Relaxed surfaces of La2O2S (P-3m1)

Miller indices refer to the conventional cell with roughly a = 4.0 Å, c = 6.9 Å. A slab's termination, or an adsorbate's site, needn't be the most stable one. Unless it was free, the lattice is the bulk crystal's, which may come from another functional.

A (01-11) slab (10 La, 10 O and 5 S atoms), relaxed in r2SCAN+rVV10:
25
Lattice="4.0449 0 0 -2.0225 7.7722 0 0 0 29.9916" pbc="T T F"
O 2.022 4.351 8.045
La 0 5.431 8.591
S 0 0.018 8.652
La 2.022 2.255 9.005
O 0 3.298 9.757
O 0 5.978 10.921
La 2.022 7.08 11.658
S 2.022 1.573 11.876
La 0 3.84 12.068
O 2.022 4.945 12.793
O 2.022 7.572 14.059
La 2.022 0.883 14.828
S 0 3.158 14.996
La 2.022 5.433 15.164
O 0 6.516 15.932
O 2.022 1.37 17.199
La 0 2.475 17.923
S 2.022 4.742 18.116
La 0 7.008 18.333
O 0 0.337 19.07
O 0 3.017 20.235
La 2.022 4.061 20.987
S 0 6.297 21.339
La 0 0.884 21.401
O 2.022 1.965 21.947
